Relaxed structures: P63/mmc InSe(0001) on P63/mmc MoS2(0001)

4 cells of InSe(0001) on 7 of MoS2(0001), with [2-1-10] along [5-4-10]; the film is strained by +4.3% and +4.3% in the plane and −3.0% along its normal. The learned potential PET-MAD placed the film on the substrate, for up to three pairs of terminations. DFT then relaxed up to 6 Å on each side of the interface, with the rest of the substrate held and the rest of the film rigid, and the same atoms of each slab alone.

The interface (24 In, 28 Mo, 56 S and 24 Se atoms), relaxed in r2SCAN+rVV10:
132
Lattice="-1.5874 8.2483 0 -6.3495 -5.4989 0 0 0 60.48" pbc="T T F"
S -6.351 -1.832 7.003
S -3.176 -1.832 7.003
S -4.763 0.918 7.003
S -1.589 0.918 7.003
S -6.351 3.667 7.003
S -3.176 3.667 7.003
S -1.589 6.417 7.003
Mo -6.352 -3.666 8.558
Mo -4.764 -0.916 8.558
Mo -1.59 -0.916 8.558
Mo -6.352 1.833 8.558
Mo -3.177 1.833 8.558
Mo -4.764 4.583 8.558
Mo -1.59 4.583 8.558
S -6.352 -1.831 10.114
S -3.177 -1.831 10.114
S -4.764 0.918 10.114
S -1.589 0.918 10.114
S -6.352 3.668 10.114
S -3.177 3.668 10.114
S -1.589 6.417 10.114
S -6.349 -3.666 13.164
S -4.762 -0.916 13.164
S -1.587 -0.916 13.164
S -6.349 1.833 13.164
S -3.175 1.833 13.164
S -4.762 4.582 13.164
S -1.587 4.582 13.164
Mo -6.349 -1.833 14.719
Mo -3.175 -1.833 14.719
Mo -4.762 0.916 14.719
Mo -1.587 0.916 14.719
Mo -6.349 3.666 14.719
Mo -3.175 3.666 14.719
Mo -1.587 6.415 14.719
S -6.349 -3.666 16.275
S -4.762 -0.916 16.275
S -1.587 -0.916 16.275
S -6.349 1.833 16.275
S -3.175 1.833 16.275
S -4.762 4.582 16.275
S -1.587 4.582 16.275
S -6.349 -1.833 19.365
S -3.175 -1.833 19.365
S -4.762 0.916 19.365
S -1.587 0.916 19.365
S -6.349 3.666 19.365
S -3.175 3.666 19.365
S -1.587 6.415 19.365
Mo -6.349 -3.666 20.921
Mo -4.762 -0.916 20.921
Mo -1.587 -0.916 20.921
Mo -6.349 1.833 20.921
Mo -3.175 1.833 20.921
Mo -4.762 4.582 20.921
Mo -1.587 4.582 20.921
S -6.349 -1.833 22.476
S -3.175 -1.833 22.476
S -4.762 0.916 22.476
S -1.587 0.916 22.476
S -6.349 3.666 22.476
S -3.175 3.666 22.476
S -1.587 6.415 22.476
S -6.341 -3.664 25.517
S -4.759 -0.921 25.51
S -1.579 -0.916 25.511
S -6.351 1.836 25.517
S -3.173 1.836 25.511
S -4.759 4.577 25.517
S -1.584 4.582 25.52
Mo -6.345 -1.836 27.074
Mo -3.167 -1.836 27.064
Mo -4.762 0.912 27.064
Mo -1.585 0.919 27.065
Mo -6.346 3.664 27.08
Mo -3.172 3.664 27.074
Mo -1.584 6.414 27.074
S -6.351 -3.664 28.635
S -4.746 -0.922 28.616
S -1.584 -0.902 28.618
S -6.345 1.827 28.635
S -3.183 1.826 28.617
S -4.754 4.587 28.634
S -1.583 4.582 28.637
Se -6.324 3.633 31.92
Se -5.548 -0.477 31.959
Se -2.334 2.262 31.958
Se -3.155 6.359 31.958
In -3.959 -2.329 33.099
In -0.758 0.412 33.1
In -4.732 1.814 33.1
In -1.563 4.548 33.129
In -3.949 -2.329 35.903
In -0.771 0.421 35.903
In -4.74 1.798 35.903
In -1.566 4.545 35.919
Se -5.535 -0.494 37.073
Se -2.361 2.255 37.073
Se -6.329 3.63 37.073
Se -3.154 6.379 37.073
Se -3.946 -2.325 40.138
Se -0.771 0.424 40.138
Se -4.74 1.799 40.138
Se -1.565 4.548 40.138
In -5.534 -0.492 41.307
In -2.359 2.257 41.307
In -6.327 3.632 41.307
In -3.152 6.381 41.307
In -5.535 -0.492 44.104
In -2.36 2.257 44.104
In -6.329 3.632 44.104
In -3.154 6.381 44.104
Se -3.947 -2.326 45.275
Se -0.772 0.424 45.275
Se -4.74 1.798 45.275
Se -1.566 4.548 45.275
Se -5.535 -0.493 48.339
Se -2.36 2.256 48.339
Se -6.328 3.631 48.339
Se -3.154 6.38 48.339
In -3.947 -2.326 49.508
In -0.772 0.423 49.508
In -4.741 1.798 49.508
In -1.566 4.548 49.508
In -3.945 -2.324 52.305
In -0.771 0.425 52.305
In -4.739 1.8 52.305
In -1.564 4.549 52.305
Se -5.533 -0.491 53.477
Se -2.358 2.259 53.477
Se -6.327 3.634 53.477
Se -3.152 6.383 53.477

The strained slab of P63/mmc InSe(0001) alone (24 In and 24 Se atoms), relaxed in r2SCAN+rVV10:
48
Lattice="-1.5874 8.2483 0 -6.3495 -5.4989 0 0 0 34.56" pbc="T T F"
Se -5.533 -0.492 6.509
Se -2.358 2.257 6.51
Se -6.326 3.632 6.511
Se -3.15 6.381 6.51
In -3.944 -2.324 7.682
In -0.771 0.425 7.681
In -4.738 1.799 7.681
In -1.564 4.548 7.68
In -3.947 -2.328 10.482
In -0.774 0.422 10.483
In -4.74 1.797 10.482
In -1.566 4.546 10.481
Se -5.535 -0.494 11.647
Se -2.361 2.255 11.647
Se -6.329 3.63 11.647
Se -3.154 6.379 11.647
Se -3.946 -2.325 14.711
Se -0.771 0.424 14.711
Se -4.74 1.799 14.711
Se -1.565 4.548 14.711
In -5.534 -0.492 15.88
In -2.359 2.257 15.88
In -6.327 3.632 15.88
In -3.152 6.381 15.88
In -5.535 -0.492 18.678
In -2.36 2.257 18.678
In -6.329 3.632 18.678
In -3.154 6.381 18.678
Se -3.947 -2.326 19.848
Se -0.772 0.424 19.848
Se -4.74 1.798 19.848
Se -1.566 4.548 19.848
Se -5.535 -0.493 22.913
Se -2.36 2.256 22.913
Se -6.328 3.631 22.913
Se -3.154 6.38 22.913
In -3.947 -2.326 24.081
In -0.772 0.423 24.081
In -4.741 1.798 24.081
In -1.566 4.548 24.081
In -3.945 -2.324 26.878
In -0.771 0.425 26.878
In -4.739 1.8 26.878
In -1.564 4.549 26.878
Se -5.533 -0.491 28.051
Se -2.358 2.259 28.051
Se -6.327 3.634 28.051
Se -3.152 6.383 28.051
